Relaxed structures from a DFT study of interstitial Nb in NbSi2 (P6222)

They can include metastable forms and reference structures, such as a clean host or a free molecule. Learned potentials proposed many of the starting structures, and made any amorphous part.

A periodic cell (Nb55Si108), relaxed in r2SCAN:
163
Lattice="0 0 13.1637 14.3827 0 0 7.1914 12.4558 0" pbc="T T T"
Si 14.605 3.725 0.643
Si 18.007 7.963 0.938
Si 5.995 0.607 1.096
Si 1.142 0.686 1.107
Si 10.68 0.66 1.096
Nb 3.72 1.855 1.097
Nb 13.025 1.969 1.094
Nb 8.375 2.067 1.096
Si 6.021 3.502 1.086
Si 10.766 3.479 1.098
Nb 2.455 4.045 1.096
Si 8.347 4.789 1.102
Nb 10.727 6.234 1.102
Nb 6.159 6.309 1.099
Nb 15.503 6.359 1.096
Si 8.465 7.685 1.096
Si 13.206 7.688 1.097
Si 5.981 9.021 1.094
Si 10.733 8.961 1.1
Si 15.498 9.012 1.096
Nb 8.4 10.385 1.096
Nb 13.191 10.362 1.096
Nb 17.997 10.432 1.091
Si 10.854 11.716 1.097
Si 15.633 11.79 1.093
Si 20.439 11.771 1.091
Si 12.859 4.989 1.253
Si 3.849 5.82 1.55
Nb 14.364 4.15 3.24
Si 4.828 1.268 3.333
Si 9.575 1.314 3.302
Si 14.376 1.321 3.265
Si 2.454 2.688 3.295
Si 7.19 2.824 3.29
Si 11.96 2.828 3.302
Nb 4.801 4.138 3.294
Nb 9.581 4.149 3.316
Si 7.205 5.441 3.312
Si 9.575 6.994 3.314
Si 14.347 7.006 3.317
Nb 7.191 8.314 3.297
Nb 11.973 8.311 3.31
Nb 16.787 8.271 3.268
Si 9.59 9.62 3.295
Si 14.383 9.623 3.304
Si 19.175 9.64 3.285
Si 7.192 11.143 3.291
Si 12.001 11.107 3.3
Si 16.776 11.134 3.294
Nb 9.601 12.417 3.291
Nb 14.401 12.429 3.306
Nb 19.17 12.447 3.288
Si 11.907 5.5 3.39
Si 16.635 5.497 3.387
Si 4.88 7.05 3.392
Si 3.659 0.634 5.493
Si 8.45 0.648 5.491
Si 13.244 0.649 5.47
Nb 1.193 2.064 5.48
Nb 5.998 2.068 5.494
Nb 10.782 2.07 5.489
Si 3.529 3.476 5.468
Si 8.326 3.48 5.495
Si 13.128 3.486 5.473
Si 6.045 4.799 5.499
Si 10.823 4.791 5.523
Si 15.595 4.768 5.512
Nb 3.594 6.215 5.489
Nb 8.391 6.219 5.5
Nb 13.185 6.216 5.503
Si 5.975 7.649 5.533
Si 10.726 7.639 5.501
Si 15.527 7.645 5.489
Si 13.244 8.95 5.495
Si 8.455 8.958 5.489
Si 18.031 8.953 5.479
Nb 5.99 10.371 5.48
Nb 10.794 10.364 5.491
Nb 15.585 10.368 5.488
Si 8.331 11.79 5.484
Si 13.135 11.782 5.493
Si 17.921 11.79 5.479
Si 5.938 0.644 7.678
Si 10.725 0.646 7.672
Si 1.145 0.651 7.67
Nb 3.597 2.068 7.678
Nb 8.385 2.065 7.681
Nb 13.188 2.066 7.666
Si 6.05 3.483 7.686
Si 10.837 3.483 7.68
Si 15.652 3.474 7.689
Si 3.543 4.787 7.667
Si 8.325 4.8 7.689
Si 13.123 4.795 7.686
Nb 5.994 6.216 7.69
Nb 10.788 6.219 7.689
Nb 15.585 6.214 7.678
Si 8.455 7.639 7.685
Si 13.247 7.636 7.682
Si 18.046 7.637 7.67
Si 5.942 8.961 7.677
Si 10.731 8.953 7.683
Si 15.524 8.95 7.674
Nb 8.397 10.375 7.675
Nb 13.188 10.367 7.678
Nb 17.98 10.371 7.667
Si 10.85 11.784 7.679
Si 15.64 11.788 7.673
Si 20.44 11.795 7.667
Si 11.957 2.799 9.824
Si 16.833 5.483 9.844
Si 19.199 9.627 9.833
Si 4.807 1.297 9.863
Si 9.583 1.306 9.867
Si 14.39 1.313 9.857
Si 2.411 2.83 9.888
Si 7.192 2.829 9.873
Nb 4.802 4.147 9.876
Nb 9.592 4.147 9.876
Nb 14.389 4.143 9.867
Si 7.193 5.46 9.886
Si 11.991 5.465 9.878
Si 4.795 6.978 9.884
Si 9.589 6.98 9.877
Si 14.375 6.98 9.867
Nb 7.193 8.302 9.867
Nb 11.988 8.292 9.869
Nb 16.784 8.293 9.853
Si 9.591 9.611 9.865
Si 14.387 9.61 9.862
Si 7.2 11.134 9.862
Si 11.989 11.12 9.863
Si 16.782 11.136 9.855
Nb 9.587 12.444 9.863
Nb 14.387 12.438 9.865
Nb 19.179 12.447 9.857
Si 3.674 0.601 12.024
Si 13.254 0.629 12.044
Si 13.023 3.447 11.965
Si 15.681 4.947 11.97
Si 15.519 7.683 12.039
Si 18.043 9.043 11.966
Nb 5.994 10.382 12.04
Nb 15.576 10.392 12.046
Si 17.916 11.81 12.043
Si 8.442 0.653 12.062
Nb 6.015 2.042 12.065
Nb 1.202 2.06 12.062
Nb 10.773 2.078 12.06
Si 3.631 3.368 12.061
Si 8.322 3.492 12.065
Si 6.045 4.815 12.092
Si 10.824 4.819 12.071
Nb 8.396 6.226 12.069
Nb 13.203 6.201 12.088
Nb 17.984 6.24 12.116
Si 10.73 7.643 12.062
Si 5.948 7.661 12.054
Si 8.452 8.969 12.054
Si 13.234 8.96 12.053
Nb 10.795 10.348 12.051
Si 8.336 11.79 12.067
Si 13.14 11.765 12.057

A periodic cell (Nb55Si108), relaxed in r2SCAN:
163
Lattice="0 0 13.1637 14.3827 0 0 7.1914 12.4558 0" pbc="T T T"
Si 1.125 0.549 0.995
Si 15.537 3.602 1
Si 13.172 7.694 0.998
Si 5.939 0.662 1.097
Si 10.727 0.661 1.093
Nb 3.606 2.073 1.093
Nb 8.417 2.07 1.081
Nb 13.213 2.083 1.119
Si 6.106 3.485 1.054
Si 10.839 3.488 1.083
Si 3.689 4.83 1.092
Si 8.362 4.81 1.087
Si 13.087 4.829 1.07
Nb 6.028 6.233 1.096
Nb 10.77 6.232 1.077
Nb 15.569 6.241 1.147
Si 8.445 7.64 1.092
Si 18.025 7.646 1.122
Si 5.927 8.956 1.096
Si 10.712 8.967 1.073
Si 15.512 8.985 1.085
Nb 8.377 10.372 1.091
Nb 13.179 10.384 1.071
Nb 17.978 10.387 1.099
Si 10.873 11.796 1.075
Si 15.631 11.807 1.085
Si 20.412 11.786 1.102
Si 1.671 2.057 2.835
Si 14.091 7.124 3.136
Nb 7.187 0.014 3.291
Si 4.767 1.335 3.301
Si 9.587 1.323 3.294
Si 7.262 2.806 3.291
Si 11.926 2.829 3.292
Nb 2.514 4.149 3.29
Nb 5.043 4.152 3.291
Nb 9.602 4.152 3.291
Nb 14.226 4.152 3.291
Si 7.262 5.498 3.29
Si 11.926 5.476 3.29
Si 4.767 6.968 3.28
Si 9.587 6.981 3.287
Nb 7.187 8.29 3.291
Nb 11.946 8.349 3.285
Nb 16.788 8.492 3.293
Si 9.559 9.583 3.291
Si 19.198 9.626 3.296
Si 14.351 9.693 3.289
Si 7.16 11.066 3.293
Si 12.007 11.133 3.285
Si 16.75 11.177 3.291
Nb 9.598 12.268 3.288
Nb 19.137 12.41 3.296
Si 14.087 1.18 3.45
Si 16.062 6.246 3.741
Nb 15.569 2.062 5.434
Si 3.642 0.659 5.459
Si 8.445 0.663 5.489
Nb 6.028 2.071 5.486
Nb 10.77 2.072 5.505
Si 3.688 3.472 5.49
Si 8.362 3.494 5.494
Si 13.087 3.476 5.512
Si 6.106 4.818 5.527
Si 10.838 4.815 5.499
Nb 3.607 6.229 5.488
Nb 8.417 6.233 5.5
Nb 13.211 6.221 5.463
Si 5.939 7.642 5.484
Si 10.727 7.643 5.489
Si 8.439 8.952 5.497
Si 13.22 8.974 5.48
Si 18.064 8.963 5.507
Nb 10.787 10.373 5.482
Nb 15.568 10.388 5.491
Nb 20.37 10.375 5.51
Si 8.321 11.775 5.496
Si 13.118 11.804 5.486
Si 17.903 11.792 5.508
Si 13.171 0.609 5.585
Si 15.538 4.703 5.58
Si 15.507 7.753 5.585
Si 1.144 0.659 7.667
Si 5.936 0.657 7.678
Si 10.728 0.655 7.696
Nb 3.599 2.068 7.675
Nb 8.403 2.077 7.686
Nb 13.191 2.074 7.698
Si 15.649 3.437 7.706
Si 6.07 3.489 7.687
Si 10.852 3.492 7.689
Si 3.544 4.797 7.663
Si 8.345 4.814 7.688
Si 13.124 4.817 7.684
Nb 5.997 6.232 7.688
Nb 10.794 6.229 7.682
Nb 15.587 6.223 7.683
Si 8.453 7.645 7.686
Si 13.243 7.64 7.673
Si 18.039 7.637 7.693
Si 5.939 8.954 7.689
Si 10.731 8.963 7.674
Si 15.536 9.002 7.727
Nb 8.388 10.376 7.684
Nb 13.186 10.377 7.675
Nb 17.982 10.379 7.694
Si 10.849 11.797 7.664
Si 15.642 11.804 7.684
Si 20.435 11.772 7.718
Nb 2.403 0.002 9.86
Nb 7.194 0.007 9.87
Nb 11.989 -0.001 9.884
Si 4.798 1.32 9.865
Si 9.593 1.317 9.878
Si 14.39 1.31 9.881
Si 2.416 2.839 9.884
Si 7.201 2.836 9.873
Si 11.992 2.837 9.877
Nb 4.797 4.152 9.873
Nb 9.596 4.152 9.873
Nb 14.392 4.152 9.873
Si 7.201 5.468 9.872
Si 11.992 5.466 9.868
Si 16.799 5.465 9.861
Si 4.798 6.984 9.881
Si 9.593 6.986 9.868
Si 14.39 6.994 9.864
Nb 7.194 8.297 9.876
Nb 11.989 8.304 9.862
Nb 16.786 8.302 9.885
Si 9.593 9.614 9.866
Si 14.383 9.629 9.871
Si 19.178 9.613 9.883
Si 7.192 11.13 9.874
Si 11.986 11.147 9.862
Si 16.784 11.145 9.879
Si 15.65 4.867 12.038
Nb 13.191 6.229 12.048
Si 10.728 7.648 12.05
Si 13.243 8.987 12.028
Si 8.345 11.757 12.018
Si 3.656 0.666 12.052
Si 8.453 0.658 12.059
Si 13.244 0.664 12.072
Nb 1.205 2.08 12.062
Nb 5.998 2.072 12.057
Nb 10.794 2.075 12.063
Si 3.545 3.506 12.083
Si 8.345 3.49 12.058
Si 13.124 3.487 12.061
Si 6.07 4.815 12.058
Si 10.852 4.812 12.056
Nb 3.599 6.235 12.071
Nb 8.403 6.226 12.059
Si 5.936 7.647 12.067
Si 15.527 7.644 12.078
Si 8.451 8.955 12.062
Si 18.04 8.962 12.081
Nb 5.995 10.383 12.071
Nb 10.791 10.38 12.051
Nb 15.58 10.383 12.062
Si 13.13 11.806 12.056
Si 17.922 11.797 12.072
